Relaxed surfaces of Ca2Al7 (R-3m)

Miller indices refer to the conventional cell with roughly a = 5.6 Å, c = 39.2 Å. A slab's termination, or an adsorbate's site, needn't be the most stable one. Unless it was free, the lattice is the bulk crystal's, which may come from another functional.

A (0001) slab (14 Al and 4 Ca atoms), relaxed in LDA with the first 6 atoms held:
18
Lattice="5.5525 0 0 -2.7763 4.8086 0 0 0 26.0085" pbc="T T F"
Al -1.365 2.418 11.835
Al 1.365 2.418 11.835
Al 0 4.782 11.835
Ca 0 0 13.398
Al 2.776 1.603 14.035
Ca 0 3.206 14.673
Al 2.776 0.003 7.486
Al 1.39 2.403 7.486
Al 4.162 2.403 7.486
Ca 0 0 9.505
Al 2.776 1.603 9.698
Al 0 3.206 9.659
Al 1.365 0.788 16.268
Al 4.188 0.788 16.268
Al 2.776 3.233 16.268
Ca 0 3.206 18.185
Al 0 0 18.517
Al 2.776 1.603 18.48

A (0001) slab (14 Al and 4 Ca atoms), relaxed in LDA with the first 7 atoms held:
18
Lattice="5.5525 0 0 -2.7763 4.8086 0 0 0 25.9391" pbc="T T F"
Al 0 0 11.841
Ca 2.776 1.603 11.765
Al 0 3.206 11.896
Al 0 1.576 14.027
Al -1.411 4.02 14.027
Al 1.411 4.02 14.027
Ca 2.776 1.603 15.591
Al 0 0 7.44
Al 0 3.206 7.44
Ca 2.776 1.603 7.944
Al 0 1.608 9.672
Al -1.383 4.005 9.672
Al 1.383 4.005 9.672
Al 0 3.206 16.243
Ca 0 0 16.944
Al 2.776 0.01 18.457
Al 1.397 2.399 18.457
Al 4.155 2.399 18.457

A (10-11) slab (84 Al and 24 Ca atoms), relaxed in LDA with the first 46 atoms held:
108
Lattice="11.105 0 0 -2.7763 13.1489 0 0 0 29.3383" pbc="T T F"
Ca 0 12.712 11.816
Ca 5.553 12.712 11.816
Al 2.776 11.163 12.033
Al 8.329 11.163 12.033
Ca 0 8.914 12.283
Ca 5.553 8.914 12.283
Al 2.776 6.868 12.534
Al 8.329 6.868 12.534
Ca 0 4.821 12.786
Ca 5.553 4.821 12.786
Al 2.776 2.572 13.035
Al 8.329 2.572 13.035
Ca 0 1.023 13.252
Ca 5.553 1.023 13.252
Al 2.776 9.185 13.864
Al 8.329 9.185 13.864
Al 2.776 4.886 14.392
Al 8.329 4.886 14.392
Al -1.411 11.451 14.38
Al 1.411 11.451 14.38
Al 4.141 11.451 14.38
Al 6.964 11.451 14.38
Al 2.776 0.586 14.921
Al 8.329 0.586 14.921
Al -1.388 7.161 14.921
Al 1.388 7.161 14.921
Al 4.164 7.161 14.921
Al 6.941 7.161 14.921
Al 0 9.435 15.449
Al 5.553 9.435 15.449
Al 1.365 2.87 15.461
Al 4.187 2.87 15.461
Al 6.918 2.87 15.461
Al 9.74 2.87 15.461
Al 0 5.136 15.977
Al 5.553 5.136 15.977
Ca 0 0.149 16.589
Ca 5.553 0.149 16.589
Al 0 11.749 16.806
Al 5.553 11.749 16.806
Ca 2.776 9.501 17.056
Ca 8.329 9.501 17.056
Al 0 7.454 17.307
Al 5.553 7.454 17.307
Ca 2.776 5.407 17.558
Ca 8.329 5.407 17.558
Al 0.164 6.218 7.842
Al 5.39 6.216 7.84
Ca 2.776 8.139 7.83
Al -0.001 2.139 8.229
Al 5.556 2.109 8.232
Ca 2.774 4.236 8.157
Ca 8.333 4.241 8.186
Ca 2.776 0.414 8.391
Ca 8.327 0.427 8.397
Al -0.139 8.625 9.027
Al 5.685 8.624 9.035
Al 1.352 10.796 9.57
Al 4.204 10.803 9.567
Al 0.031 4.319 9.735
Al 5.52 4.307 9.731
Al -1.333 10.915 9.664
Al 6.886 10.921 9.661
Al -0.001 0.029 10.065
Al 2.78 13.127 10.061
Al 6.94 6.534 10.157
Al 9.712 6.538 10.158
Al 1.374 6.604 10.244
Al 4.176 6.595 10.238
Al 8.322 8.83 10.402
Al 1.434 2.235 10.633
Al 4.125 2.215 10.636
Al 6.975 2.236 10.63
Al 9.677 2.254 10.633
Al 2.781 8.862 10.753
Al 2.78 4.516 11.217
Al 8.326 4.529 11.22
Al -0.01 3.206 17.825
Al 5.564 3.183 17.82
Ca 2.774 1.591 18.014
Ca 8.331 1.583 18.031
Al 0.007 9.768 18.541
Al 5.552 9.792 18.883
Al -1.372 12.018 19.141
Al 1.363 12.022 19.139
Al 4.174 12.082 19.143
Al 6.929 12.082 19.146
Al -0.017 5.533 19.434
Al 5.574 5.456 19.37
Al 4.122 7.678 19.618
Al 6.984 7.681 19.62
Al 0.004 1.168 19.738
Al 5.549 1.167 19.745
Al -1.432 7.834 19.733
Al 1.423 7.825 19.735
Al 1.443 3.447 20.157
Al 4.097 3.441 20.177
Al 7.012 3.41 20.22
Al 9.662 3.419 20.206
Al 2.932 9.983 20.266
Al 8.15 9.987 20.287
Al 2.73 5.694 20.736
Al 8.365 5.678 20.729
Ca 8.33 0.628 21.402
Ca 2.772 0.792 21.405
Ca -0.008 10.268 21.511
Al 2.611 12.226 21.539
Al 8.477 12.235 21.546

A (01-12) slab (42 Al and 12 Ca atoms), relaxed in LDA with the first 18 atoms held:
54
Lattice="5.5525 0 0 0 13.4388 0 0 0 28.3673" pbc="T T F"
Al 2.776 7.266 12.18
Al 1.388 4.999 12.448
Al 4.164 4.999 12.448
Al 0 2.731 12.716
Ca 2.776 12.146 13.378
Al 1.411 9.202 13.467
Al 4.141 9.202 13.467
Al 0 0.232 13.726
Al 0 6.937 13.749
Ca 2.776 2.423 14.291
Al 0 4.425 14.783
Al 0 11.145 14.783
Ca 2.776 6.428 15.275
Al 0 1.913 15.817
Al 0 8.619 15.84
Al 1.411 13.088 16.099
Al 4.141 13.088 16.099
Ca 2.776 10.143 16.188
Al 0 8.298 7.6
Al 1.331 5.975 7.872
Al 4.222 5.975 7.872
Al 2.776 3.793 8.141
Ca 0 13.251 8.611
Al 2.776 8.043 8.805
Al 1.333 10.282 8.816
Al 4.22 10.282 8.816
Al 2.776 1.393 9.035
Ca 0 3.633 9.697
Al 2.776 12.263 10.04
Al 2.776 5.605 10.164
Ca 0 7.593 10.718
Al 2.776 9.71 11.134
Al 2.776 3.058 11.159
Al 1.35 0.784 11.354
Al 4.203 0.784 11.354
Ca 0 11.287 11.491
Al 0 6.138 16.873
Al 1.376 3.847 17.14
Al 4.176 3.847 17.14
Al 2.776 1.584 17.393
Ca 0 10.972 18.013
Al 1.355 8.097 18.22
Al 4.197 8.097 18.22
Al 2.776 12.495 18.342
Al 2.776 5.808 18.399
Ca 0 1.215 18.909
Al 2.776 3.318 19.497
Al 2.776 10.046 19.572
Ca 0 5.374 19.844
Al 2.776 0.854 20.386
Al 2.776 7.4 20.523
Al 1.334 12.124 20.629
Al 4.219 12.124 20.629
Ca 0 9.092 20.944

A (11-29) slab (70 Al and 20 Ca atoms), relaxed in LDA with the first 35 atoms held:
90
Lattice="9.6172 0 0 -1.6029 15.482 0 0 0 25.9081" pbc="T T F"
Al 6.385 1.678 11.35
Al 4.835 6.883 11.377
Al 0 12.021 11.363
Ca 1.603 2.996 12.191
Al 4.02 0.944 12.5
Al 8.829 0.919 12.539
Al 8.014 3.534 12.533
Al 7.2 6.148 12.528
Al 3.206 8.68 12.524
Al 2.404 11.275 12.533
Al 7.213 11.275 12.533
Ca 4.809 13.76 12.473
Al 8.014 13.824 12.514
Al 1.603 13.87 12.543
Al 2.391 6.123 12.567
Al 6.411 8.726 12.553
Ca 0 8.79 12.594
Ca 4.809 4.071 12.876
Al 1.576 0.185 13.69
Al 0.027 5.389 13.717
Al 4.809 10.528 13.704
Ca 6.411 1.503 14.531
Ca 0 12.266 14.813
Al 7.226 14.933 14.841
Al 3.206 2.04 14.874
Al 7.2 4.63 14.907
Al 2.391 4.655 14.868
Al 1.603 7.232 14.894
Al 8.014 7.186 14.864
Ca 4.809 7.296 14.935
Al 2.404 9.781 14.874
Al 7.213 9.781 14.874
Al 3.206 12.33 14.854
Al 6.411 12.376 14.883
Al 2.418 14.908 14.879
Ca 1.561 5.965 7.432
Al 6.255 11.673 7.749
Al 0.079 1.253 7.796
Al 3.061 1.27 7.825
Al 4.029 3.787 7.805
Al 3.365 11.671 7.781
Al 8.755 3.825 7.887
Al 7.992 6.471 7.906
Al 2.461 9.17 7.875
Al 7.199 9.204 7.91
Al 2.347 14.212 7.912
Al 7.25 14.222 7.91
Ca 6.4 1.332 7.986
Ca 4.864 7.056 8.103
Ca 0.011 11.796 8.078
Al 0.04 8.419 8.793
Al 1.561 3.194 8.961
Al 4.81 13.579 8.999
Ca 6.375 4.491 9.857
Al 8.81 2.444 10.147
Al 2.439 7.641 10.128
Al 3.985 2.396 10.169
Al 3.186 5.019 10.156
Al 7.147 7.628 10.192
Al 8.092 10.126 10.239
Al 1.576 10.153 10.232
Al 2.424 12.727 10.194
Al 7.205 12.704 10.169
Ca -0.011 15.249 10.203
Al 3.171 15.298 10.214
Al 6.445 15.346 10.233
Ca 4.819 10.322 10.307
Ca 0.014 5.606 10.524
Ca 0.02 2.579 15.091
Al 4.857 3.848 16.059
Al -0.015 8.966 16.059
Al 4.776 14.127 16.248
Ca 1.547 0.03 16.933
Ca 4.79 10.681 17.045
Ca -0.038 5.642 17.13
Al 8.054 0.57 17.193
Al 7.258 3.27 17.236
Al 2.481 8.315 17.188
Al 7.099 8.3 17.172
Al 2.305 13.399 17.156
Al 7.292 13.375 17.174
Al 2.342 3.212 17.273
Al 3.338 5.684 17.348
Al 1.456 10.813 17.322
Al 8.108 10.8 17.329
Al 6.247 5.741 17.394
Ca 4.869 1.088 17.625
Al -0.053 2.505 18.15
Al -0.001 12.734 18.35
Al 4.782 7.704 18.362

A (10-14) slab (42 Al and 12 Ca atoms), relaxed in LDA with the first 18 atoms held:
54
Lattice="5.5525 0 0 0 14.5407 0 0 0 27.1574" pbc="T T F"
Ca 2.776 7.001 11.826
Al 0 2.524 12.239
Al 1.365 0.214 12.496
Al 4.187 0.214 12.496
Al 0 5.15 12.735
Al 2.776 12.42 12.735
Al 1.365 10.086 12.974
Al 4.187 10.086 12.974
Al 0 7.776 13.231
Ca 2.776 3.299 13.645
Ca 0 12.555 14.455
Al 0 1.257 14.618
Al 2.776 8.532 14.646
Al 1.388 6.21 14.893
Al 4.164 6.21 14.893
Al 0 3.889 15.141
Al 2.776 11.163 15.168
Ca 2.776 14.406 15.331
Ca 0 4.84 7.794
Al 2.776 0.505 8.036
Al 1.357 12.789 8.215
Al 4.195 12.789 8.215
Al 2.776 3.091 8.388
Al 0 10.409 8.465
Al 1.389 7.997 8.623
Al 4.164 7.997 8.623
Al 2.776 5.747 8.808
Ca 0 1.071 9.402
Ca 2.776 10.46 9.968
Al 2.776 13.653 10.344
Al 0 6.449 10.367
Al 1.404 4.116 10.589
Al 4.149 4.116 10.589
Al 2.776 1.763 10.805
Al 0 9.076 10.827
Ca 0 12.287 11.079
Ca 0 9.225 16.08
Al 2.776 4.632 16.579
Al 1.408 2.32 16.847
Al 4.144 2.32 16.847
Al 2.776 7.327 16.979
Al 0 14.533 17.064
Al 1.39 12.178 17.278
Al 4.163 12.178 17.278
Ca 0 5.517 17.848
Al 2.776 9.938 17.804
Ca 2.776 0.023 18.828
Al 2.776 3.326 19.013
Al 1.319 8.144 19.136
Al 4.234 8.144 19.136
Al 0 10.593 19.056
Al 2.776 5.912 19.281
Al 0 13.214 19.464
Ca 0 1.96 19.659

A (10-17) slab (84 Al and 24 Ca atoms), relaxed in LDA:
108
Lattice="11.105 0 0 -2.7763 17.2109 0 0 0 25.959" pbc="T T F"
Ca 2.781 7.233 7.736
Ca 8.329 7.23 7.739
Al 8.336 14.791 7.675
Al 8.337 12.244 7.768
Al 2.777 12.396 7.81
Al 2.789 4.055 8.327
Al 8.324 4.066 8.337
Al -1.353 10.118 8.511
Al 6.915 10.119 8.506
Al 1.386 10.155 8.503
Al 4.167 10.152 8.5
Al 2.788 1.496 8.692
Al 8.326 1.504 8.706
Ca -0.039 13.17 8.978
Ca 5.6 13.157 8.952
Al -1.382 16.464 9.222
Al 6.943 16.473 9.21
Al 0.021 7.917 9.299
Al 5.535 7.921 9.297
Al 1.441 16.539 9.365
Al 4.12 16.551 9.352
Ca 0.003 2.217 9.897
Ca 5.554 2.286 9.915
Al 1.383 5.609 10.028
Al 4.176 5.608 10.042
Al 6.932 5.611 10.047
Al 9.73 5.614 10.03
Al 2.79 14.243 9.951
Al 8.32 14.231 10.212
Al 8.331 11.516 10.371
Al 2.776 11.553 10.364
Al 2.77 3.46 10.937
Al 8.339 3.468 10.95
Ca 2.777 8.352 10.926
Ca 8.332 8.357 10.917
Al 8.308 0.741 11.267
Al 2.805 0.755 11.251
Al 0.01 15.331 11.313
Al 5.543 15.308 11.275
Ca 0.006 10.388 11.405
Ca 5.549 10.392 11.404
Al 0.005 7.176 11.98
Al 5.549 7.203 11.97
Al 0 4.496 12.065
Al 5.558 4.538 12.106
Al -1.351 13.155 12.176
Al 1.399 13.183 12.155
Al 4.153 13.184 12.161
Al 6.903 13.156 12.181
Ca 8.318 16.389 12.547
Ca 2.786 16.356 12.583
Al 1.39 2.334 12.975
Al 4.164 2.336 12.979
Al 6.939 2.338 12.984
Al 9.717 2.336 12.979
Al 2.776 10.941 12.979
Al 8.329 10.941 12.979
Ca 2.767 5.526 13.376
Ca 8.34 5.494 13.412
Al -1.351 8.726 13.778
Al 1.399 8.699 13.798
Al 4.154 8.7 13.804
Al 6.904 8.728 13.783
Al 2.771 0.134 13.853
Al 8.329 0.175 13.894
Al 0.003 14.679 13.989
Al 5.547 14.707 13.979
Al 5.543 6.552 14.645
Ca 0.004 11.49 14.555
Ca 5.546 11.495 14.554
Al 0.02 3.93 14.692
Al 5.524 3.917 14.708
Al 0.01 6.574 14.684
Al -0.01 1.204 15.009
Al 5.559 1.211 15.022
Ca 2.776 13.53 15.033
Ca 8.325 13.525 15.042
Al 2.776 10.33 15.595
Al 8.327 10.367 15.588
Al 8.337 7.652 15.747
Al -1.38 16.271 15.912
Al 1.376 16.274 15.917
Al 4.17 16.273 15.931
Al 6.928 16.268 15.929
Ca 2.774 2.386 16.044
Al 2.762 7.639 16.007
Ca 8.325 2.455 16.062
Al 1.433 5.331 16.607
Al 4.112 5.344 16.594
Al 6.935 5.418 16.737
Al 9.714 5.409 16.749
Al 0.018 13.961 16.662
Al 5.532 13.965 16.66
Ca -0.047 8.725 17.007
Ca 5.591 8.712 16.981
Al 0.002 3.167 17.253
Al 5.541 3.176 17.267
Al 6.905 11.764 17.448
Al 1.385 11.73 17.459
Al 4.167 11.728 17.456
Al -1.362 11.764 17.453
Al 0.005 0.605 17.622
Al 5.54 0.616 17.632
Al 2.776 9.487 18.149
Al 8.32 9.639 18.191
Ca 2.772 14.65 18.223
Ca 8.329 14.652 18.22
Al 8.321 7.092 18.284

A (10-10) slab (98 Al and 28 Ca atoms), relaxed in LDA with the first 42 atoms held:
126
Lattice="5.5525 0 0 0 39.1524 0 0 0 26.2932" pbc="T T F"
Al 1.388 6.525 11.544
Al 4.164 6.525 11.544
Al 1.365 10.85 11.53
Al 4.187 10.85 11.53
Al 1.411 2.201 11.557
Al 4.141 2.201 11.557
Al 2.776 4.387 12.345
Al 2.776 8.718 12.345
Al 2.776 13.051 12.345
Al 2.776 17.383 12.345
Al 2.776 21.714 12.345
Ca 2.776 26.739 12.345
Al 0 28.302 12.319
Ca 2.776 30.565 12.345
Al 0 32.627 12.345
Ca 2.776 34.689 12.345
Ca 2.776 38.515 12.345
Al 0 36.952 12.372
Al 1.388 19.576 13.147
Al 4.164 19.576 13.147
Al 1.411 23.901 13.133
Al 4.141 23.901 13.133
Al 1.365 15.252 13.16
Al 4.187 15.252 13.16
Ca 0 0.637 13.948
Al 2.776 2.201 13.922
Ca 0 4.463 13.948
Al 2.776 6.525 13.948
Ca 0 8.588 13.948
Ca 0 12.413 13.948
Al 0 17.438 13.948
Al 0 21.769 13.948
Al 0 26.102 13.948
Al 0 30.434 13.948
Al 0 34.765 13.948
Al 2.776 10.85 13.975
Al 1.388 32.627 14.749
Al 4.164 32.627 14.749
Al 1.365 36.952 14.736
Al 4.187 36.952 14.736
Al 1.411 28.302 14.763
Al 4.141 28.302 14.763
Ca 0 26.81 7.517
Al 0 21.776 7.575
Al 2.776 28.367 7.627
Al 0 17.368 7.66
Al 1.336 19.582 8.336
Al 4.217 19.582 8.336
Al 1.363 15.205 8.388
Al 4.19 15.205 8.388
Al 1.329 23.931 8.361
Al 4.223 23.931 8.361
Al 2.776 17.414 8.884
Al 2.776 21.781 8.886
Ca 2.776 0.682 9.101
Al 0 2.367 9.113
Al 0 6.453 9.136
Ca 2.776 12.408 9.056
Al 2.776 26.098 9.127
Al 2.776 30.48 9.111
Al 0 10.702 9.169
Al 2.776 34.845 9.153
Ca 2.776 4.451 9.293
Ca 2.776 8.543 9.285
Al 1.376 28.293 9.987
Al 4.177 28.293 9.987
Al 1.43 32.672 9.955
Al 4.123 32.672 9.955
Al 1.445 36.995 9.978
Al 4.108 36.995 9.978
Al 0 30.517 10.543
Al 0 34.856 10.51
Al 0 0.044 10.718
Al 2.776 15.271 10.714
Al 2.776 19.572 10.697
Ca 0 25.482 10.745
Al 0 4.347 10.848
Al 0 8.646 10.792
Ca 0 13.671 10.755
Ca 0 17.562 10.836
Ca 0 21.649 10.808
Al 2.776 23.868 10.752
Al 2.776 34.801 15.438
Al 2.776 4.312 15.534
Ca 2.776 17.528 15.484
Ca 2.776 21.602 15.458
Ca 2.776 25.461 15.477
Al 2.776 8.679 15.571
Ca 2.776 13.682 15.556
Al 0 15.286 15.55
Al 0 19.578 15.59
Al 0 23.877 15.607
Al 2.776 30.489 15.55
Al 2.776 39.122 15.591
Al 1.381 6.505 16.302
Al 4.171 6.505 16.302
Al 1.359 2.193 16.366
Al 4.193 2.193 16.366
Al 1.421 10.877 16.389
Al 4.132 10.877 16.389
Ca 0 30.623 17.006
Ca 0 34.684 16.996
Al 0 8.691 17.063
Al 2.776 28.382 17.133
Al 0 4.301 17.157
Al 0 13.036 17.22
Al 2.776 32.694 17.165
Al 2.776 36.8 17.172
Ca 0 38.488 17.189
Ca 0 26.757 17.268
Al 0 17.398 17.427
Al 0 21.799 17.411
Al 1.445 15.247 17.924
Al 4.108 15.247 17.924
Al 1.435 19.624 17.94
Al 4.118 19.624 17.94
Al 1.373 24.024 17.991
Al 4.179 24.024 17.991
Ca 2.776 4.69 18.523
Ca 2.776 8.58 18.615
Al 2.776 21.856 18.614
Al 2.776 26.178 18.585
Al 0 6.517 18.719
Al 2.776 17.421 18.67
Al 0 10.693 18.779
Ca 2.776 12.409 18.823

A (01-15) slab (42 Al and 12 Ca atoms), relaxed in LDA with the first 18 atoms held:
54
Lattice="5.5525 0 0 2.7763 15.3152 0 0 0 26.5149" pbc="T T F"
Ca 2.776 9.148 11.608
Ca 2.776 3.124 11.67
Al 5.553 13.182 12.204
Al 5.553 10.494 12.403
Al 1.388 0.109 12.64
Al 4.164 0.109 12.64
Al 5.553 7.766 12.64
Al 5.553 5.038 12.877
Al 5.553 2.35 13.076
Ca 2.776 12.408 13.61
Ca 2.776 6.384 13.672
Al 2.776 1.558 14.47
Al 4.141 9.215 14.486
Al 6.964 9.215 14.486
Al 5.553 14.166 14.689
Al 1.365 3.801 14.892
Al 4.187 3.801 14.892
Al 5.553 11.458 14.907
Ca 5.55 11.742 7.495
Ca 5.553 5.597 7.87
Al 5.552 0.301 8.163
Al 2.772 13.035 8.31
Al 2.775 10.219 8.421
Al 1.413 2.523 8.579
Al 4.14 2.523 8.58
Al 2.78 7.448 8.656
Al 2.777 4.773 8.855
Ca 5.552 8.875 9.54
Ca 5.551 15.015 9.598
Al 4.188 11.707 10.305
Al 6.914 11.706 10.303
Al 5.553 3.99 10.431
Al 5.553 1.344 10.635
Al 1.418 6.285 10.756
Al 4.136 6.285 10.757
Al 2.773 13.962 10.846
Ca 5.553 0.529 15.737
Ca 5.553 6.586 15.686
Al 2.775 10.658 16.284
Al 2.776 7.983 16.446
Al 4.157 12.883 16.691
Al 6.947 12.883 16.69
Al 2.774 5.288 16.87
Al 2.774 2.519 16.999
Al 5.553 15.051 17.345
Ca 5.552 9.852 17.617
Ca 5.551 3.935 17.907
Al 1.337 6.965 18.517
Al 4.213 6.962 18.518
Al 2.774 14.309 18.584
Al 2.775 11.679 18.73
Al 1.363 1.282 18.976
Al 4.186 1.284 18.978
Al 2.775 9.095 18.952

A (0 1 -1 11) slab (56 Al and 16 Ca atoms), relaxed in LDA with the first 32 atoms held:
72
Lattice="5.5525 0 0 2.7763 21.9362 0 0 0 26.2747" pbc="T T F"
Al 2.776 14.198 11.002
Al 5.553 10.375 11.18
Al 4.141 21.337 11.194
Al 6.964 21.337 11.194
Ca 5.553 18.485 11.36
Ca 5.553 2.69 11.574
Al 1.388 5.849 11.801
Al 4.164 5.849 11.801
Al 2.776 16.817 11.801
Ca 2.776 9.009 12.028
Ca 5.553 15.15 12.243
Al 2.776 1.324 12.423
Al 4.141 12.298 12.408
Al 6.964 12.298 12.408
Al 2.776 19.436 12.601
Al 5.553 7.765 13.043
Al 2.776 3.917 13.232
Al 5.553 0.068 13.42
Al 5.553 10.333 13.863
Al 2.776 6.51 14.041
Al 4.187 17.472 14.055
Al 6.918 17.472 14.055
Ca 2.776 14.62 14.221
Ca 5.553 20.761 14.435
Al 1.388 1.984 14.662
Al 4.164 1.984 14.662
Al 5.553 12.952 14.662
Ca 5.553 5.144 14.889
Ca 2.776 11.285 15.103
Al 1.365 8.433 15.269
Al 4.187 8.433 15.269
Al 2.776 19.395 15.284
Al 2.777 11.63 7.604
Al 5.554 7.612 7.779
Al 2.779 14.12 8.337
Al 5.551 18.007 8.309
Ca 5.555 0.487 8.439
Al 1.386 3.331 8.396
Al 4.172 3.332 8.398
Al 1.377 9.698 8.823
Al 4.177 9.698 8.821
Ca 2.778 6.69 8.897
Al 5.555 20.627 8.937
Ca 5.553 12.909 9.258
Ca 2.776 18.95 9.301
Al 5.554 5.335 9.434
Al 4.194 16.06 9.459
Al 6.912 16.061 9.458
Al 2.781 1.37 9.686
Al 2.777 11.594 10.218
Al 5.554 7.832 10.434
Al 2.778 3.925 10.586
Al 5.551 15.538 15.399
Al 2.776 3.915 15.876
Al 5.551 0.02 16.019
Al 5.552 18.078 16.484
Al 2.772 6.464 16.776
Al 5.55 2.51 17.029
Al 4.153 13.728 17
Al 6.951 13.728 17.001
Ca 2.776 16.762 17.104
Ca 5.552 10.831 17.151
Al 2.772 9.15 17.523
Al 4.18 20.145 17.512
Al 6.924 20.144 17.512
Ca 2.775 1.179 17.589
Ca 5.55 7.351 18.016
Al 1.383 4.501 18.073
Al 4.164 4.501 18.075
Al 2.776 11.779 18.131
Al 5.551 15.726 18.086
Al 5.552 0.196 18.686

A (11-20) slab (56 Al and 16 Ca atoms), relaxed in LDA:
72
Lattice="9.6172 0 0 3.2057 13.0508 0 0 0 26.125" pbc="T T F"
Al 4.043 2.262 7.683
Al 8.74 10.728 7.66
Al 4.131 6.635 7.78
Al 3.01 4.41 8.699
Ca 6.453 0.595 8.772
Al 1.619 2.114 8.829
Al 11.177 10.926 8.786
Ca 6.368 12.436 8.775
Al 9.676 8.66 8.916
Al 3.096 8.765 8.935
Al 9.657 4.299 8.951
Ca 6.409 8.608 9.034
Al 3.205 13.024 8.998
Ca 6.24 4.474 9.069
Al 1.611 6.546 9.103
Al 8.699 6.498 10.076
Al 8.831 2.143 10.27
Al 3.979 2.276 10.324
Al 4.024 10.856 10.256
Al 8.869 10.87 10.304
Al 3.948 6.464 10.449
Al 4.815 0.011 11.628
Al 6.453 2.208 11.627
Al 8.121 4.365 11.631
Al 6.405 10.829 11.644
Ca 1.639 0.622 11.691
Ca 1.687 4.451 11.744
Al 6.434 6.529 11.689
Al 4.75 8.689 11.689
Al 8.117 8.714 11.65
Ca 11.219 12.417 11.698
Al 4.823 4.329 11.835
Ca 11.243 8.594 11.805
Al 8.804 2.152 13.031
Al 8.889 6.541 12.959
Al 3.995 2.152 13.094
Al 4.016 10.881 13.051
Al 8.825 10.881 13.074
Al 4.08 6.541 13.166
Al 9.632 4.329 14.29
Ca 6.434 8.594 14.32
Ca 6.447 0.622 14.434
Ca 6.496 4.451 14.381
Al 1.626 6.529 14.436
Al 9.558 8.689 14.436
Ca 6.411 12.417 14.427
Al 0.006 0.011 14.497
Al 1.645 2.208 14.498
Al 3.312 4.365 14.494
Al 3.308 8.714 14.475
Al 11.214 10.829 14.481
Al 8.757 6.464 15.676
Al 8.787 2.276 15.801
Al 4.06 10.87 15.821
Al 4.023 2.143 15.855
Al 8.832 10.856 15.869
Al 3.891 6.498 16.049
Al 6.42 6.546 17.022
Ca 1.431 4.474 17.056
Ca 11.218 8.608 17.091
Al 8.014 13.024 17.127
Al 4.849 4.299 17.174
Al 4.868 8.66 17.209
Al 7.905 8.765 17.19
Al 6.428 2.114 17.296
Al 6.368 10.926 17.34
Ca 11.176 12.436 17.35
Ca 1.645 0.595 17.353
Al 7.819 4.41 17.426
Al 8.939 6.635 18.345
Al 8.852 2.262 18.442
Al 3.931 10.728 18.465

A (11-26) slab (56 Al and 16 Ca atoms), relaxed in LDA with the first 26 atoms held:
72
Lattice="9.6172 0 0 3.2057 14.1829 0 0 0 25.2386" pbc="T T F"
Al 7.2 12.395 10.947
Al 12.008 12.413 10.905
Ca 6.411 9.249 11.092
Al 6.411 2.744 11.342
Al 3.206 9.835 11.342
Ca 9.617 10.422 11.592
Al 8.829 7.276 11.737
Al 4.02 7.258 11.779
Ca 1.603 4.642 12.149
Al 4.809 4.711 12.179
Al 8.014 4.762 12.2
Al 4.835 11.861 12.204
Al 4.007 2.2 12.619
Al 8.816 2.2 12.619
Al 6.385 6.723 13.035
Al 3.206 13.822 13.038
Al 6.411 13.872 13.06
Ca 9.617 13.942 13.089
Al 7.2 11.326 13.46
Al 12.008 11.308 13.502
Ca 11.22 8.162 13.647
Al 1.603 1.657 13.897
Al 8.014 8.748 13.897
Ca 4.809 9.335 14.146
Al 4.02 6.189 14.291
Al 8.829 6.171 14.334
Al 4.099 4.168 7.698
Al 3.026 1.664 8.035
Al 9.727 1.644 8.097
Al 6.45 8.853 8.115
Ca 6.365 1.9 8.169
Al 12.012 13.429 8.371
Al 7.295 13.528 8.374
Ca 11.159 10.337 8.467
Al 1.594 3.738 8.797
Al 7.964 10.904 8.79
Ca 4.872 11.556 8.945
Al 8.759 8.255 9.196
Al 4.069 8.358 9.169
Al 9.707 5.808 9.53
Al 3.086 5.879 9.523
Al 9.655 12.954 9.531
Ca 6.382 5.826 9.612
Al 8.771 3.351 9.938
Al 3.921 3.22 10.16
Al 4.805 0.693 10.545
Al 8.08 0.772 10.49
Al 11.164 7.861 10.453
Ca 1.613 0.834 10.734
Ca 6.403 3.57 14.489
Al 3.246 3.662 14.738
Al 9.566 3.669 14.705
Al 9.659 10.722 14.789
Al 8.711 1.144 15.054
Al 3.951 1.049 15.311
Ca 4.725 12.769 15.642
Al 1.586 5.629 15.69
Al 8.081 12.702 15.689
Al 11.07 12.768 15.773
Al 2.446 10.304 16.023
Al 7.141 10.251 16.085
Ca 6.359 7.04 16.283
Al 6.387 0.682 16.402
Al 3.254 7.69 16.439
Ca 9.676 8.241 16.776
Al 3.929 5.098 16.868
Al 8.841 5.134 16.869
Ca 1.53 2.522 17.067
Al 4.93 2.77 17.131
Al 4.753 9.746 17.121
Al 7.839 2.758 17.159
Al 8.885 0.285 17.563

A (01-18) slab (42 Al and 12 Ca atoms), relaxed in LDA with the first 22 atoms held:
54
Lattice="5.5525 0 0 0 18.2963 0 0 0 25.9672" pbc="T T F"
Al 2.776 0.082 10.94
Al 1.411 8.632 11.458
Al 4.141 8.632 11.458
Ca 2.776 5.324 11.597
Al 1.388 2.168 11.867
Al 4.164 2.168 11.867
Ca 0 17.308 12.136
Al 1.365 14 12.275
Al 4.187 14 12.275
Al 0 4.255 12.794
Ca 2.776 11.209 12.885
Al 0 6.92 13.202
Al 2.776 16.092 13.188
Al 2.776 0.483 13.582
Al 0 9.631 13.582
Al 2.776 3.171 13.975
Al 0 12.343 13.962
Ca 2.776 8.053 14.278
Al 0 15.008 14.37
Al 1.365 5.262 14.888
Al 4.187 5.262 14.888
Ca 0 1.954 15.027
Al 0 3.271 7.625
Al 1.436 5.372 8.464
Al 4.116 5.372 8.464
Ca 2.776 2.472 8.845
Al 1.382 17.448 8.88
Al 4.171 17.448 8.88
Al 2.776 7.629 9.237
Ca 0 14.658 9.375
Al 0 1.275 9.622
Al 2.776 10.247 9.827
Al 2.776 12.972 10.133
Al 0 3.906 10.239
Al 0 6.681 10.325
Al 2.776 15.712 10.469
Ca 0 11.406 10.806
Al 1.38 17.09 15.282
Al 4.173 17.09 15.282
Ca 2.776 13.827 15.464
Al 1.417 10.725 15.78
Al 4.135 10.725 15.78
Al 2.776 0.929 16.156
Ca 0 7.912 16.401
Al 0 12.806 16.612
Al 2.776 3.578 16.684
Al 2.776 6.323 17.015
Al 0 15.416 17.045
Al 2.776 8.979 17.237
Al 0 18.061 17.436
Ca 0 4.612 17.771
Ca 2.776 16.976 18.177
Al 1.393 1.829 18.278
Al 4.16 1.829 18.278
